Relaxed structures from a DFT study of Ag at the coincidence interface of Cu(111) with Ta-terminated rock-salt TaN(111)

They can include metastable forms and reference structures, such as a clean host or a free molecule. Learned potentials proposed many of the starting structures, and made any amorphous part.

A periodic cell (AgCu90N27Ta36), relaxed in r2SCAN with the first 31 atoms held:
154
Lattice="8.849 2.1896 0 -6.3207 6.5687 0 -0.1344 -0.0832 24.7872" pbc="T T T"
N 7.215 2.768 20.003
N 2.068 4.055 20.027
N 5.17 4.877 20.002
N -0.067 6.263 20.035
N 3.069 7.155 19.972
N 1.239 1.227 20.11
N 4.241 1.917 20.127
N -2.952 5.534 20.111
N -0.879 3.367 20.163
Ta 1.726 5.855 21.244
Ta 2.958 0.715 21.276
Ta 5.993 1.456 21.348
Ta 3.802 3.659 21.331
Ta 0.859 2.966 21.392
Ta -4.254 4.325 21.374
Ta -1.238 5.134 21.383
Ta -6.3 6.526 21.372
Ta -2.135 2.138 21.494
Cu 2.815 2.217 23.488
Cu 1.881 4.418 23.471
Cu -4.516 6.466 23.514
Cu 0.386 6.465 23.469
Cu 2.893 6.743 23.49
Cu -1.986 6.762 23.5
Cu 0.352 1.827 23.629
Cu 7.64 2.165 23.6
Cu 5.226 2.514 23.591
Cu -0.539 4.129 23.614
Cu -2.955 4.54 23.603
Cu 4.375 4.782 23.573
Cu -2.065 2.259 23.967
Cu 3.156 3.792 0.806
Cu -0.689 5.921 0.813
Cu 1.841 5.962 0.795
Cu 3.064 8.189 0.815
Cu 1.867 1.555 0.887
Cu 4.337 1.592 0.878
Cu 0.665 3.704 0.903
Cu -3.19 6 0.885
Cu 4.392 6.067 0.874
Cu 0.477 8.12 0.891
Cu -0.684 1.537 1.034
Cu -1.909 3.817 1.031
Cu 5.592 3.798 1.013
Cu 0.575 5.237 2.901
Cu 3.1 5.24 2.89
Cu -4.495 5.261 2.942
Cu 1.83 7.423 2.898
Cu 0.596 0.846 2.989
Cu 3.102 0.858 2.989
Cu -0.665 3.049 3.001
Cu 1.868 3.038 2.957
Cu 4.346 3.033 2.982
Cu 6.878 3.024 3.004
Cu -1.961 5.269 2.99
Cu 5.616 5.259 2.994
Cu -0.713 7.407 2.957
Cu -1.96 2.317 5.016
Cu 0.582 2.314 5.031
Cu 5.611 2.3 5.04
Cu 8.156 2.296 5.016
Cu -3.243 4.524 5.024
Cu -0.696 4.526 5.008
Cu 1.834 4.512 4.984
Cu 4.345 4.51 5.006
Cu 0.566 6.687 4.993
Cu 3.081 6.692 4.984
Cu 3.096 2.31 5.068
Cu -4.491 6.688 5.061
Cu -1.971 6.703 5.076
Cu -0.688 1.562 7.046
Cu -1.98 3.803 7.029
Cu 0.556 3.804 7.034
Cu 5.603 3.783 7.041
Cu 1.825 1.555 7.122
Cu 3.084 3.794 7.082
Cu -5.765 5.934 7.112
Cu -0.697 5.987 7.106
Cu 1.819 5.958 7.086
Cu 4.318 5.98 7.059
Cu 0.563 8.12 7.066
Cu 4.352 1.591 7.172
Cu -3.241 5.964 7.154
Cu -0.756 3.041 9.002
Cu 6.845 2.999 9.015
Cu 5.583 5.298 9.029
Cu 0.507 0.728 9.198
Cu 4.345 3.128 9.174
Cu -1.893 5.27 9.168
Cu 0.55 5.299 9.197
Cu 3.083 5.306 9.215
Cu 1.799 7.393 9.203
Cu 3.118 0.82 9.269
Ag 1.754 3.04 9.283
Cu -4.469 5.21 9.255
Cu -0.692 7.477 9.273
Cu -2.005 2.276 10.852
Cu -0.416 4.19 11.241
Cu 0.38 1.902 11.341
Cu 7.705 2.186 11.273
Cu 5.332 2.579 11.314
Cu -2.832 4.551 11.268
Cu 4.458 4.875 11.297
Cu 2.925 2.299 11.434
Cu 0.479 6.517 11.413
Cu -4.395 6.553 11.36
Cu -1.889 6.805 11.375
Cu 2.99 6.845 11.397
Cu 2.006 4.541 11.456
Ta -1.93 2.351 13.32
Ta 0.208 0.153 13.472
Ta 6 1.516 13.55
Ta 1.022 3.065 13.538
Ta 3.912 3.704 13.546
Ta -4.084 4.543 13.485
Ta -1.136 5.255 13.513
Ta 3.107 0.861 13.575
Ta 1.822 5.954 13.702
N 5.701 3.343 14.658
N 1.45 7.807 14.733
N -0.329 1.825 14.758
N -2.394 3.965 14.754
N 3.652 5.479 14.764
N -4.494 6.195 14.817
N 2.623 2.485 14.95
N 0.402 4.622 14.911
N -1.614 6.879 14.947
Ta 2.25 4.325 15.985
Ta 0.214 6.474 15.998
Ta 7.246 2.807 16.146
Ta 5.234 4.924 16.149
Ta 3.06 7.152 16.145
Ta 1.243 1.197 16.196
Ta 4.471 2.167 16.16
Ta -0.875 3.362 16.205
Ta -2.946 5.554 16.2
N 3.109 0.864 17.187
N 1.022 3.05 17.267
N -1.103 5.265 17.263
N 3.756 3.786 17.444
N 1.738 5.871 17.496
N -0.282 7.965 17.476
N -0.029 -0.033 17.602
N -4.231 4.332 17.592
N -2.109 2.154 17.679
Ta -0.271 1.84 18.714
Ta 2.552 2.356 18.703
Ta 5.402 3.083 18.704
Ta -2.368 4.009 18.709
Ta 0.353 4.537 18.704
Ta -4.469 6.222 18.666
Ta -1.753 6.8 18.707
Ta 3.379 5.321 18.889
Ta 1.251 7.528 18.903

A periodic cell (AgCu90N27Ta36), relaxed in r2SCAN with the first 31 atoms held:
154
Lattice="8.849 2.1896 0 -6.3207 6.5687 0 -0.1344 -0.0832 24.7872" pbc="T T T"
N 7.215 2.768 20.003
N 2.068 4.055 20.027
N 5.17 4.877 20.002
N -0.067 6.263 20.035
N 3.069 7.155 19.972
N 1.239 1.227 20.11
N 4.241 1.917 20.127
N -2.952 5.534 20.111
N -0.879 3.367 20.163
Ta 1.726 5.855 21.244
Ta 2.958 0.715 21.276
Ta 5.993 1.456 21.348
Ta 3.802 3.659 21.331
Ta 0.859 2.966 21.392
Ta -4.254 4.325 21.374
Ta -1.238 5.134 21.383
Ta -6.3 6.526 21.372
Ta -2.135 2.138 21.494
Cu 2.815 2.217 23.488
Cu 1.881 4.418 23.471
Cu -4.516 6.466 23.514
Cu 0.386 6.465 23.469
Cu 2.893 6.743 23.49
Cu -1.986 6.762 23.5
Cu 0.352 1.827 23.629
Cu 7.64 2.165 23.6
Cu 5.226 2.514 23.591
Cu -0.539 4.129 23.614
Cu -2.955 4.54 23.603
Cu 4.375 4.782 23.573
Cu -2.065 2.259 23.967
Cu 3.167 3.793 0.805
Cu -0.679 5.92 0.814
Cu -5.773 5.999 0.815
Cu 1.852 5.961 0.795
Cu 1.879 1.555 0.885
Cu 4.348 1.593 0.878
Cu 0.675 3.704 0.9
Cu -3.179 6.001 0.887
Cu 4.404 6.068 0.877
Cu 0.489 8.118 0.89
Cu -0.673 1.536 1.03
Cu -1.898 3.816 1.033
Cu 5.603 3.799 1.015
Cu 0.593 5.234 2.901
Cu 3.118 5.242 2.893
Cu -4.473 5.263 2.949
Cu 1.852 7.422 2.894
Cu 0.621 0.849 2.985
Cu 3.122 0.861 2.989
Cu -0.648 3.046 3.001
Cu 1.886 3.042 2.955
Cu 4.363 3.036 2.982
Cu 6.898 3.024 2.997
Cu -1.941 5.266 2.993
Cu 5.632 5.259 3
Cu -0.694 7.406 2.951
Cu -1.94 2.312 5.015
Cu 0.613 2.319 5.029
Cu 5.636 2.302 5.025
Cu 8.192 2.3 4.999
Cu -3.212 4.522 5.04
Cu -0.665 4.513 5.014
Cu 1.859 4.516 4.99
Cu 4.363 4.511 5.015
Cu 0.594 6.686 4.981
Cu 3.112 6.696 4.988
Cu 3.116 2.319 5.066
Cu -4.456 6.699 5.07
Cu -1.942 6.699 5.069
Cu -0.646 1.572 7.024
Cu -1.933 3.777 7.046
Cu 5.616 3.77 7.042
Cu 0.615 8.137 7.026
Cu 4.359 1.597 7.126
Cu 0.618 3.793 7.063
Cu 3.094 3.791 7.116
Cu -5.714 5.946 7.104
Cu -0.656 5.956 7.08
Cu 1.853 5.969 7.085
Cu 4.351 5.976 7.07
Cu 1.856 1.589 7.156
Cu -3.198 5.963 7.166
Cu -0.612 3.023 9.025
Cu 6.929 3.07 8.987
Cu 5.619 5.271 9.028
Cu 0.577 0.765 9.178
Cu 4.297 3.141 9.199
Cu -1.865 5.193 9.165
Cu 0.654 5.195 9.209
Cu 3.103 5.26 9.212
Cu 1.913 7.392 9.19
Cu 3.069 0.841 9.267
Cu 1.813 3.024 9.256
Cu -4.428 5.186 9.264
Ag -0.646 7.473 9.29
Cu -1.956 2.312 10.851
Cu 7.72 2.199 11.246
Cu 0.434 1.937 11.288
Cu -0.409 4.209 11.258
Cu -2.823 4.568 11.287
Cu 4.474 4.905 11.297
Cu 2.93 2.297 11.365
Cu 5.344 2.65 11.362
Cu 2.015 4.5 11.396
Cu -4.403 6.545 11.361
Cu -1.895 6.816 11.435
Cu 2.987 6.833 11.407
Cu 0.506 6.497 11.465
Ta -1.96 2.34 13.322
Ta 0.194 0.157 13.459
Ta 1.012 3.065 13.529
Ta 3.897 3.704 13.533
Ta -4.099 4.539 13.496
Ta -1.149 5.254 13.527
Ta 3.087 0.872 13.572
Ta 5.991 1.515 13.557
Ta 1.817 5.939 13.703
N 5.68 3.339 14.671
N 1.448 7.801 14.726
N -0.341 1.826 14.75
N -2.404 3.961 14.755
N 3.644 5.471 14.777
N -4.508 6.2 14.812
N 2.617 2.492 14.948
N 0.391 4.618 14.909
N -1.628 6.884 14.948
Ta 2.235 4.325 15.984
Ta 0.206 6.473 15.997
Ta 7.247 2.803 16.148
Ta 3.055 7.157 16.145
Ta 1.231 1.198 16.189
Ta 4.466 2.162 16.168
Ta -0.881 3.361 16.204
Ta 5.236 4.926 16.154
Ta -2.955 5.556 16.197
N 3.096 0.864 17.185
N 1.016 3.047 17.269
N -1.11 5.265 17.26
N 3.751 3.79 17.438
N 1.733 5.873 17.495
N -0.282 7.963 17.479
N -0.028 -0.033 17.605
N -4.234 4.332 17.592
N -2.108 2.151 17.681
Ta -0.272 1.84 18.716
Ta 2.552 2.359 18.702
Ta 5.396 3.084 18.701
Ta -2.369 4.008 18.71
Ta 0.349 4.538 18.702
Ta -4.468 6.221 18.667
Ta -1.756 6.802 18.705
Ta 3.377 5.321 18.886
Ta 1.251 7.528 18.907

A periodic cell (AgCu90N27Ta36), relaxed in r2SCAN with the first 31 atoms held:
154
Lattice="8.849 2.1896 0 -6.3207 6.5687 0 -0.1344 -0.0832 24.7872" pbc="T T T"
N 7.215 2.768 20.003
N 2.068 4.055 20.027
N 5.17 4.877 20.002
N -0.067 6.263 20.035
N 3.069 7.155 19.972
N 1.239 1.227 20.11
N 4.241 1.917 20.127
N -2.952 5.534 20.111
N -0.879 3.367 20.163
Ta 1.726 5.855 21.244
Ta 2.958 0.715 21.276
Ta 5.993 1.456 21.348
Ta 3.802 3.659 21.331
Ta 0.859 2.966 21.392
Ta -4.254 4.325 21.374
Ta -1.238 5.134 21.383
Ta -6.3 6.526 21.372
Ta -2.135 2.138 21.494
Cu 2.815 2.217 23.488
Cu 1.881 4.418 23.471
Cu -4.516 6.466 23.514
Cu 0.386 6.465 23.469
Cu 2.893 6.743 23.49
Cu -1.986 6.762 23.5
Cu 0.352 1.827 23.629
Cu 7.64 2.165 23.6
Cu 5.226 2.514 23.591
Cu -0.539 4.129 23.614
Cu -2.955 4.54 23.603
Cu 4.375 4.782 23.573
Cu -2.065 2.259 23.967
Cu 3.162 3.791 0.806
Cu -0.683 5.918 0.814
Cu -5.779 5.998 0.816
Cu 1.847 5.96 0.797
Cu 1.873 1.554 0.886
Cu 4.343 1.589 0.877
Cu 0.67 3.703 0.903
Cu -3.184 5.998 0.886
Cu 4.397 6.065 0.875
Cu 0.484 8.117 0.89
Cu -0.677 1.536 1.031
Cu -1.904 3.814 1.032
Cu 5.598 3.795 1.012
Cu 0.585 5.232 2.906
Cu 3.108 5.237 2.894
Cu -4.484 5.258 2.944
Cu 1.842 7.419 2.899
Cu 0.609 0.846 2.987
Cu 3.113 0.855 2.987
Cu -0.657 3.048 3.002
Cu 1.877 3.037 2.958
Cu 4.355 3.03 2.98
Cu 6.891 3.021 2.998
Cu -1.95 5.262 2.991
Cu 5.622 5.252 2.994
Cu -0.701 7.402 2.953
Cu -1.951 2.311 5.012
Cu 0.59 2.317 5.031
Cu 5.633 2.297 5.026
Cu 8.176 2.293 5.012
Cu -3.227 4.508 5.025
Cu -0.678 4.518 5.021
Cu 1.846 4.507 4.995
Cu 4.35 4.5 5.012
Cu 0.583 6.681 4.993
Cu 3.099 6.689 4.989
Cu 3.108 2.308 5.065
Cu -4.475 6.689 5.059
Cu -1.951 6.693 5.065
Cu -0.687 1.556 7.038
Cu -1.943 3.778 7.041
Cu 5.61 3.776 7.036
Cu 1.81 1.592 7.116
Cu 4.398 1.595 7.119
Cu 0.592 3.795 7.071
Cu 3.078 3.771 7.118
Cu -5.736 5.933 7.113
Cu -3.218 5.926 7.114
Cu -0.672 5.977 7.114
Cu 1.84 5.956 7.087
Cu 4.332 5.959 7.066
Cu 0.591 8.114 7.061
Cu -0.647 3.006 9.024
Cu 6.84 2.995 9.013
Cu 5.617 5.279 9.027
Cu 0.484 0.753 9.18
Cu 4.33 3.153 9.178
Cu -1.836 5.198 9.168
Cu 0.608 5.235 9.207
Cu 3.075 5.247 9.213
Cu 1.828 7.376 9.203
Ag 3.101 0.847 9.265
Cu 1.767 3.075 9.268
Cu -4.491 5.147 9.265
Cu -0.623 7.444 9.271
Cu -1.969 2.282 10.849
Cu 0.439 1.947 11.291
Cu 7.744 2.203 11.259
Cu 5.357 2.574 11.299
Cu -0.426 4.208 11.251
Cu -2.841 4.552 11.269
Cu 4.471 4.862 11.29
Cu 2.926 2.338 11.417
Cu 1.986 4.519 11.401
Cu -4.423 6.53 11.407
Cu 0.499 6.53 11.408
Cu -1.863 6.795 11.421
Cu 2.991 6.812 11.404
Ta -1.946 2.354 13.318
Ta 0.199 0.161 13.475
Ta 5.995 1.518 13.546
Ta 1.017 3.069 13.534
Ta 3.907 3.71 13.54
Ta -4.091 4.543 13.492
Ta -1.141 5.256 13.524
Ta 3.099 0.872 13.573
Ta 1.815 5.946 13.695
N 5.693 3.342 14.66
N 1.446 7.803 14.726
N -0.336 1.831 14.755
N -2.4 3.966 14.758
N 3.645 5.478 14.769
N -4.498 6.199 14.817
N 2.62 2.492 14.949
N 0.397 4.623 14.914
N -1.619 6.886 14.948
Ta 2.243 4.328 15.986
Ta 0.212 6.477 16
Ta 7.245 2.805 16.146
Ta 3.054 7.154 16.143
Ta 1.237 1.199 16.194
Ta 4.469 2.168 16.163
Ta -0.878 3.364 16.206
Ta 5.234 4.924 16.151
Ta -2.95 5.558 16.201
N 3.103 0.868 17.187
N 1.019 3.05 17.269
N -1.105 5.267 17.262
N 3.753 3.788 17.441
N 1.735 5.873 17.497
N -0.284 7.967 17.479
N -0.029 -0.033 17.603
N -4.234 4.332 17.589
N -2.109 2.152 17.679
Ta -0.271 1.84 18.715
Ta 2.552 2.358 18.703
Ta 5.398 3.086 18.704
Ta -2.369 4.009 18.709
Ta 0.351 4.539 18.704
Ta -4.469 6.221 18.666
Ta -1.755 6.801 18.706
Ta 3.378 5.322 18.887
Ta 1.251 7.529 18.906

A periodic cell (AgCu90N27Ta36), relaxed in r2SCAN with the first 31 atoms held:
154
Lattice="8.849 2.1896 0 -6.3207 6.5687 0 -0.1344 -0.0832 24.7872" pbc="T T T"
N 7.215 2.768 20.003
N 2.068 4.055 20.027
N 5.17 4.877 20.002
N -0.067 6.263 20.035
N 3.069 7.155 19.972
N 1.239 1.227 20.11
N 4.241 1.917 20.127
N -2.952 5.534 20.111
N -0.879 3.367 20.163
Ta 1.726 5.855 21.244
Ta 2.958 0.715 21.276
Ta 5.993 1.456 21.348
Ta 3.802 3.659 21.331
Ta 0.859 2.966 21.392
Ta -4.254 4.325 21.374
Ta -1.238 5.134 21.383
Ta -6.3 6.526 21.372
Ta -2.135 2.138 21.494
Cu 2.815 2.217 23.488
Cu 1.881 4.418 23.471
Cu -4.516 6.466 23.514
Cu 0.386 6.465 23.469
Cu 2.893 6.743 23.49
Cu -1.986 6.762 23.5
Cu 0.352 1.827 23.629
Cu 7.64 2.165 23.6
Cu 5.226 2.514 23.591
Cu -0.539 4.129 23.614
Cu -2.955 4.54 23.603
Cu 4.375 4.782 23.573
Cu -2.065 2.259 23.967
Cu 3.161 3.784 0.805
Cu -0.683 5.911 0.813
Cu 1.846 5.953 0.795
Cu 3.07 8.181 0.816
Cu 1.873 1.546 0.888
Cu 4.343 1.583 0.876
Cu 0.67 3.694 0.904
Cu -3.184 5.991 0.887
Cu 4.397 6.059 0.876
Cu 0.483 8.111 0.887
Cu -0.678 1.528 1.032
Cu -1.902 3.807 1.035
Cu 5.597 3.789 1.012
Cu -4.483 5.248 2.943
Cu 0.585 5.218 2.904
Cu 3.106 5.224 2.889
Cu -0.701 7.389 2.949
Cu 1.84 7.409 2.894
Cu 0.608 0.834 2.989
Cu 3.114 0.842 2.989
Cu -0.656 3.033 3.008
Cu 1.876 3.022 2.962
Cu 4.353 3.015 2.977
Cu 6.886 3.011 2.996
Cu -1.947 5.25 2.993
Cu 5.621 5.243 2.993
Cu -1.954 2.298 5.015
Cu 0.596 2.294 5.045
Cu 5.625 2.273 5.023
Cu 8.166 2.282 5.005
Cu -3.223 4.501 5.025
Cu -0.674 4.498 5.024
Cu 1.847 4.488 4.994
Cu 4.349 4.478 4.998
Cu 0.586 6.663 4.988
Cu 3.097 6.673 4.976
Cu 3.107 2.284 5.075
Cu -4.473 6.677 5.062
Cu -1.944 6.678 5.067
Cu -0.693 1.545 7.043
Cu 5.603 3.73 7.022
Cu -1.951 3.773 7.048
Cu 4.34 5.922 7.027
Cu 3.078 3.743 7.108
Cu 0.598 3.768 7.073
Cu -5.762 5.925 7.076
Cu 1.846 5.936 7.085
Cu -3.197 5.954 7.121
Cu -0.663 5.951 7.113
Cu 0.576 8.091 7.054
Cu 1.833 1.554 7.168
Cu 4.371 1.554 7.159
Cu -0.654 3.009 9.023
Cu 6.837 2.958 9.016
Cu 5.637 5.165 9.003
Cu 0.493 0.778 9.172
Cu 4.292 3.064 9.177
Cu -1.828 5.231 9.189
Cu 0.605 5.202 9.204
Cu 3.046 5.164 9.2
Cu 1.769 7.355 9.203
Cu 3.111 0.872 9.267
Cu 1.771 3 9.266
Ag -4.456 5.15 9.282
Cu -0.691 7.432 9.26
Cu -1.943 2.261 10.852
Cu 0.447 1.926 11.301
Cu 7.741 2.188 11.264
Cu 5.357 2.588 11.297
Cu -0.386 4.186 11.261
Cu -2.768 4.53 11.329
Cu 4.484 4.885 11.277
Cu 2.934 2.31 11.367
Cu 2.011 4.508 11.403
Cu 0.472 6.516 11.398
Cu -4.393 6.553 11.42
Cu -1.895 6.815 11.369
Cu 2.959 6.82 11.457
Ta -1.955 2.363 13.321
Ta 0.198 0.167 13.482
Ta 5.99 1.523 13.539
Ta 1.015 3.071 13.534
Ta 3.902 3.713 13.524
Ta -4.095 4.545 13.5
Ta -1.144 5.265 13.518
Ta 3.103 0.88 13.57
Ta 1.803 5.944 13.697
N 5.685 3.344 14.657
N 1.441 7.803 14.722
N -0.342 1.837 14.756
N -2.4 3.973 14.76
N 3.64 5.478 14.77
N -4.495 6.205 14.816
N 2.623 2.498 14.946
N 0.391 4.625 14.912
N -1.618 6.889 14.946
Ta 2.239 4.329 15.983
Ta 0.211 6.48 16.002
Ta 7.241 2.805 16.144
Ta 3.052 7.16 16.143
Ta 1.235 1.201 16.191
Ta 4.471 2.169 16.161
Ta -0.881 3.366 16.207
Ta 5.233 4.923 16.15
Ta -2.953 5.563 16.203
N 3.101 0.872 17.186
N 1.018 3.05 17.268
N -1.107 5.27 17.262
N 3.752 3.79 17.438
N 1.736 5.874 17.497
N -0.285 7.968 17.482
N -0.03 -0.03 17.604
N -4.236 4.333 17.587
N -2.107 2.151 17.678
Ta -0.271 1.841 18.714
Ta 2.552 2.361 18.703
Ta 5.396 3.089 18.704
Ta -2.371 4.009 18.707
Ta 0.35 4.54 18.703
Ta -4.468 6.221 18.665
Ta -1.757 6.802 18.706
Ta 3.378 5.321 18.887
Ta 1.251 7.529 18.907

A periodic cell (AgCu90N27Ta36), relaxed in r2SCAN with the first 31 atoms held:
154
Lattice="8.849 2.1896 0 -6.3207 6.5687 0 -0.1344 -0.0832 24.7872" pbc="T T T"
N 7.215 2.768 20.003
N 2.068 4.055 20.027
N 5.17 4.877 20.002
N -0.067 6.263 20.035
N 3.069 7.155 19.972
N 1.239 1.227 20.11
N 4.241 1.917 20.127
N -2.952 5.534 20.111
N -0.879 3.367 20.163
Ta 1.726 5.855 21.244
Ta 2.958 0.715 21.276
Ta 5.993 1.456 21.348
Ta 3.802 3.659 21.331
Ta 0.859 2.966 21.392
Ta -4.254 4.325 21.374
Ta -1.238 5.134 21.383
Ta -6.3 6.526 21.372
Ta -2.135 2.138 21.494
Cu 2.815 2.217 23.488
Cu 1.881 4.418 23.471
Cu -4.516 6.466 23.514
Cu 0.386 6.465 23.469
Cu 2.893 6.743 23.49
Cu -1.986 6.762 23.5
Cu 0.352 1.827 23.629
Cu 7.64 2.165 23.6
Cu 5.226 2.514 23.591
Cu -0.539 4.129 23.614
Cu -2.955 4.54 23.603
Cu 4.375 4.782 23.573
Cu -2.065 2.259 23.967
Cu 3.16 3.797 0.805
Cu -0.685 5.924 0.813
Cu -5.78 6.004 0.817
Cu 1.845 5.967 0.795
Cu 1.871 1.559 0.888
Cu 4.34 1.596 0.877
Cu 0.67 3.709 0.902
Cu -3.186 6.004 0.886
Cu 4.397 6.072 0.874
Cu 0.481 8.124 0.89
Cu -0.678 1.541 1.034
Cu -1.903 3.819 1.031
Cu 5.596 3.802 1.013
Cu 0.581 5.245 2.9
Cu 3.106 5.25 2.889
Cu -4.486 5.27 2.948
Cu 1.837 7.432 2.897
Cu 0.606 0.856 2.995
Cu 3.108 0.864 2.991
Cu 1.875 3.047 2.957
Cu 4.35 3.041 2.979
Cu 6.886 3.031 3
Cu -0.654 3.056 3.003
Cu -1.952 5.271 2.991
Cu 5.622 5.265 2.993
Cu -0.708 7.413 2.951
Cu -1.947 2.328 5.009
Cu 0.599 2.329 5.042
Cu 5.619 2.31 5.027
Cu 8.167 2.309 5.015
Cu -3.232 4.529 5.031
Cu -0.678 4.53 5.016
Cu 1.837 4.528 4.981
Cu 4.348 4.521 5.002
Cu 0.573 6.7 4.987
Cu 3.091 6.707 4.986
Cu 3.102 2.319 5.066
Cu -4.479 6.706 5.078
Cu -1.96 6.7 5.068
Cu -0.669 1.582 7.038
Cu -1.948 3.811 7.035
Cu 5.624 3.804 7.017
Cu 4.365 1.568 7.126
Cu 0.587 3.808 7.074
Cu 3.052 3.812 7.065
Cu -5.751 5.956 7.117
Cu -0.676 5.987 7.107
Cu 1.824 5.986 7.079
Cu 4.322 5.986 7.061
Cu 0.569 8.139 7.058
Cu 1.842 1.6 7.172
Cu -3.231 5.965 7.161
Cu -0.684 3.043 9.024
Cu 6.905 3.018 9.004
Cu 5.623 5.365 9.019
Cu 0.547 0.777 9.188
Ag 4.29 3.128 9.225
Cu 0.594 5.249 9.206
Cu -1.866 5.286 9.175
Cu 3.042 5.338 9.209
Cu 1.808 7.42 9.202
Cu 3.072 0.819 9.266
Cu 1.708 3.039 9.278
Cu -4.478 5.219 9.26
Cu -0.651 7.445 9.262
Cu -2.016 2.302 10.842
Cu -0.419 4.207 11.249
Cu 0.382 1.935 11.302
Cu 7.695 2.21 11.269
Cu -2.822 4.593 11.277
Cu 4.458 4.938 11.325
Cu 2.864 2.298 11.398
Cu 5.33 2.615 11.435
Cu 1.998 4.525 11.389
Cu 0.474 6.527 11.415
Cu -4.409 6.556 11.363
Cu -1.89 6.845 11.365
Cu 2.964 6.86 11.401
Ta -1.945 2.341 13.317
Ta 0.205 0.16 13.463
Ta 1.016 3.067 13.529
Ta 3.899 3.704 13.541
Ta -4.093 4.544 13.49
Ta -1.142 5.259 13.514
Ta 3.104 0.868 13.563
Ta 6.01 1.509 13.591
Ta 1.819 5.943 13.687
N 5.688 3.349 14.671
N -2.397 3.966 14.746
N 1.472 7.798 14.739
N -0.333 1.827 14.753
N 3.644 5.479 14.766
N -4.498 6.204 14.808
N 2.62 2.487 14.947
N 0.395 4.62 14.906
N -1.629 6.875 14.948
Ta 2.242 4.326 15.98
Ta 0.206 6.473 15.995
Ta 7.248 2.807 16.149
Ta 3.069 7.156 16.146
Ta 1.24 1.198 16.191
Ta 4.47 2.16 16.165
Ta -0.879 3.362 16.2
Ta 5.238 4.934 16.151
Ta -2.954 5.553 16.194
N 3.103 0.864 17.186
N 1.018 3.05 17.265
N -1.107 5.265 17.26
N 3.756 3.789 17.435
N 1.738 5.874 17.491
N -0.28 7.963 17.477
N -0.028 -0.033 17.603
N -4.23 4.332 17.6
N -2.109 2.152 17.68
Ta -0.27 1.842 18.714
Ta 2.551 2.36 18.701
Ta 5.398 3.083 18.702
Ta -2.367 4.009 18.71
Ta 0.352 4.537 18.703
Ta -4.468 6.222 18.667
Ta -1.753 6.801 18.706
Ta 3.379 5.319 18.887
Ta 1.251 7.528 18.905
